Relaxed structures: F-43m BeSe(110) on P63mc AlN(11-20)

3 cells of BeSe(110) on 2 of AlN(11-20), with [001] along [0001]; the film is strained by −1.8% and −3.6% in the plane and +1.7% along its normal. The learned potential PET-MAD placed the film on the substrate, for up to three pairs of terminations. DFT then relaxed up to 6 Å on each side of the interface, with the rest of the substrate held and the rest of the film rigid, and the same atoms of each slab alone.

The interface (48 Al, 30 Be, 48 N and 30 Se atoms), relaxed in r2SCAN+rVV10:
156
Lattice="4.9718 0 0 0 10.7442 0 0 0 50.4" pbc="T T F"
N 3.107 0.896 7.171
N 0.623 4.478 7.172
N 3.107 6.269 7.171
N 0.623 9.85 7.172
Al 4.869 0.734 7.342
Al 2.385 4.64 7.339
Al 4.869 6.106 7.342
Al 2.385 10.012 7.339
N 0.591 1.79 8.692
Al 2.488 1.804 8.654
Al 0.001 3.568 8.653
N 3.077 3.582 8.69
N 0.591 7.162 8.692
Al 2.488 7.176 8.654
Al 0.001 8.94 8.653
N 3.077 8.954 8.69
N 3.063 0.905 10.247
N 0.577 4.468 10.246
N 3.063 6.277 10.247
N 0.577 9.84 10.246
Al 4.963 0.891 10.266
Al 2.478 4.482 10.265
Al 4.963 6.263 10.266
Al 2.478 9.854 10.265
N 0.582 1.79 11.799
Al 2.478 1.794 11.801
N 3.068 3.582 11.799
Al 4.963 3.579 11.801
N 0.582 7.162 11.799
Al 2.478 7.166 11.801
N 3.068 8.954 11.799
Al 4.963 8.951 11.801
N 3.066 0.895 13.348
Al 4.963 0.895 13.348
N 0.58 4.477 13.348
Al 2.478 4.477 13.348
N 3.066 6.267 13.348
Al 4.963 6.267 13.348
N 0.58 9.849 13.348
Al 2.478 9.849 13.348
N 0.58 1.791 14.899
Al 2.478 1.791 14.899
N 3.066 3.581 14.899
Al 4.963 3.581 14.899
N 0.58 7.163 14.899
Al 2.478 7.163 14.899
N 3.066 8.954 14.899
Al 4.963 8.954 14.899
N 3.066 0.895 16.449
Al 4.963 0.895 16.449
N 0.58 4.477 16.449
Al 2.478 4.477 16.449
N 3.066 6.267 16.449
Al 4.963 6.267 16.449
N 0.58 9.849 16.449
Al 2.478 9.849 16.449
N 0.58 1.791 18
Al 2.478 1.791 18
N 3.066 3.581 18
Al 4.963 3.581 18
N 0.58 7.163 18
Al 2.478 7.163 18
N 3.066 8.954 18
Al 4.963 8.954 18
N 3.071 0.887 19.549
Al 4.969 0.892 19.547
Al 4.955 6.267 19.53
N 0.578 4.475 19.551
Al 2.475 4.483 19.552
N 3.061 6.272 19.55
N 0.576 9.846 19.569
Al 2.478 9.838 19.583
N 0.569 7.167 21.032
N 0.588 1.803 21.089
Al 2.483 1.795 21.07
N 3.068 3.586 21.103
Al 4.971 3.599 21.115
Al 2.453 7.176 21.098
Al 4.965 8.95 21.143
N 3.054 8.973 21.179
Al 0.002 0.903 22.63
N 3.058 6.288 22.648
Al 4.942 6.303 22.612
N 3.086 0.887 22.665
N 0.608 4.511 22.669
Al 2.501 4.527 22.669
N 0.573 9.9 22.695
Al 2.463 9.838 22.788
Al 2.466 2.033 23.934
N 0.562 7.314 23.93
N 0.641 1.847 24.098
Al 2.328 7.212 24.101
N 3.159 3.647 24.166
Al 4.963 3.622 24.197
Al 4.919 8.941 24.203
N 3.076 8.922 24.397
Be 0.733 1.453 25.629
Be 2.689 8.867 26.047
Se 0.95 10.217 26.275
Se 1.043 3.382 26.546
Se 1.652 6.761 26.534
Be 2.533 4.896 26.819
Se 3.685 1.429 28.219
Se 3.779 8.644 28.175
Be 0.116 6.87 28.269
Se 3.873 5.013 28.44
Be 0.003 10.434 28.355
Be 4.96 3.142 28.477
Be 2.605 1.422 30.127
Se 1.301 6.847 30.145
Be 2.588 8.619 30.106
Se 1.311 10.396 30.135
Se 1.337 3.215 30.193
Be 2.537 5.047 30.206
Se 3.797 1.447 32.002
Be 0.089 3.237 32.002
Se 3.797 5.029 32.002
Be 0.089 6.818 32.002
Se 3.797 8.61 32.002
Be 0.089 10.399 32.002
Be 2.575 1.446 33.856
Se 1.311 3.238 33.856
Be 2.575 5.027 33.856
Se 1.311 6.819 33.856
Be 2.575 8.609 33.856
Se 1.311 10.401 33.856
Se 3.797 1.447 35.711
Be 0.089 3.237 35.711
Se 3.797 5.029 35.711
Be 0.089 6.818 35.711
Se 3.797 8.61 35.711
Be 0.089 10.399 35.711
Be 2.575 1.446 37.565
Se 1.311 3.238 37.565
Be 2.575 5.027 37.565
Se 1.311 6.819 37.565
Be 2.575 8.609 37.565
Se 1.311 10.401 37.565
Se 3.787 1.446 39.423
Be 0.08 3.236 39.389
Se 3.787 5.027 39.423
Be 0.08 6.818 39.389
Se 3.787 8.609 39.423
Be 0.08 10.399 39.389
Se 1.308 3.236 41.239
Se 1.308 6.817 41.239
Se 1.308 10.399 41.239
Be 2.584 1.445 41.325
Be 2.584 5.026 41.325
Be 2.584 8.608 41.325
Be 4.688 3.234 42.692
Be 4.688 6.815 42.692
Be 4.688 10.397 42.692
Se 3.688 1.444 43.258
Se 3.688 5.025 43.258
Se 3.688 8.606 43.258

The strained slab of F-43m BeSe(110) alone (30 Be and 30 Se atoms), relaxed in r2SCAN+rVV10:
60
Lattice="4.9718 0 0 0 10.7442 0 0 0 30.24" pbc="T T F"
Se 1.195 3.26 6.634
Se 1.196 6.842 6.634
Se 1.195 10.423 6.634
Be 2.205 1.47 7.196
Be 2.205 5.051 7.196
Be 2.205 8.633 7.196
Be 0.083 3.261 8.567
Be 0.083 6.842 8.567
Be 0.083 10.424 8.567
Se 3.78 1.47 8.659
Se 3.78 5.052 8.659
Se 3.78 8.633 8.659
Be 2.552 1.47 10.511
Se 1.282 3.261 10.475
Be 2.552 5.052 10.511
Se 1.282 6.842 10.475
Be 2.552 8.633 10.511
Se 1.282 10.424 10.475
Se 3.781 1.471 12.339
Be 0.073 3.26 12.339
Se 3.781 5.052 12.339
Be 0.073 6.842 12.339
Se 3.781 8.634 12.339
Be 0.073 10.423 12.339
Be 2.559 1.47 14.193
Se 1.295 3.262 14.193
Be 2.559 5.051 14.193
Se 1.295 6.843 14.193
Be 2.559 8.632 14.193
Se 1.295 10.424 14.193
Se 3.781 1.471 16.048
Be 0.073 3.26 16.048
Se 3.781 5.052 16.048
Be 0.073 6.842 16.048
Se 3.781 8.634 16.048
Be 0.073 10.423 16.048
Be 2.559 1.47 17.902
Se 1.295 3.262 17.902
Be 2.559 5.051 17.902
Se 1.295 6.843 17.902
Be 2.559 8.632 17.902
Se 1.295 10.424 17.902
Be 0.064 3.26 19.726
Be 0.064 6.841 19.726
Be 0.064 10.423 19.726
Se 3.771 1.47 19.76
Se 3.771 5.051 19.76
Se 3.771 8.632 19.76
Se 1.292 3.26 21.577
Se 1.292 6.841 21.577
Se 1.292 10.422 21.577
Be 2.568 1.469 21.662
Be 2.568 5.05 21.662
Be 2.568 8.631 21.662
Be 4.672 3.258 23.029
Be 4.672 6.839 23.029
Be 4.672 10.42 23.029
Se 3.672 1.467 23.595
Se 3.672 5.049 23.595
Se 3.672 8.63 23.595
